Relaxed crystal structures

Cl2O4 (P212121), relaxed in r2SCAN+D4:
{"group": "P2_12_12_1", "cell": {"a": 9.369, "b": 7.327, "c": 6.066}, "sites": [["Cl", "4a", 0.7999, 0.2391, 0.6869], ["Cl", "4a", 0.9161, 0.2589, 0.115], ["O", "4a", 0.7678, 0.2199, 0.9661], ["O", "4a", 0.6605, 0.1947, 0.6132], ["O", "4a", 0.8422, 0.422, 0.6525], ["O", "4a", 0.906, 0.1079, 0.6398]]}

Cl2O4 (P212121), relaxed in HSE06+D3:
{"group": "P2_12_12_1", "cell": {"a": 9.64, "b": 7.351, "c": 6.135}, "sites": [["Cl", "4a", 0.8009, 0.2438, 0.6947], ["Cl", "4a", 0.9222, 0.257, 0.106], ["O", "4a", 0.7775, 0.2195, 0.9632], ["O", "4a", 0.6653, 0.2011, 0.6276], ["O", "4a", 0.8403, 0.4254, 0.6631], ["O", "4a", 0.9022, 0.116, 0.6367]]}

Cl2O3 (P212121), relaxed in r2SCAN+D4:
{"group": "P2_12_12_1", "cell": {"a": 8.742, "b": 6.615, "c": 6.092}, "sites": [["Cl", "4a", 0.853, 0.2633, 0.6749], ["Cl", "4a", 0.9376, 0.342, 0.1354], ["O", "4a", 0.7918, 0.359, 0.9688], ["O", "4a", 0.7346, 0.1152, 0.639], ["O", "4a", 1.0034, 0.1854, 0.7241]]}

(ClO2)ClO4 (Cc), relaxed in r2SCAN+D4:
{"group": "Cc", "cell": {"a": 4.669, "b": 10.916, "c": 9.908, "beta": 90.4}, "sites": [["Cl", "4a", 0, 0.2187, 0], ["Cl", "4a", 0.3936, 0.0955, 0.2303], ["O", "4a", 0.2158, 0.1177, 0.0285], ["O", "4a", 0.8166, 0.172, 0.8965], ["O", "4a", 0.1559, 0.3245, 0.9544], ["O", "4a", 0.8531, 0.2437, 0.1231], ["O", "4a", 0.5816, 0.9997, 0.1911], ["O", "4a", 0.1444, 0.0608, 0.3028]]}
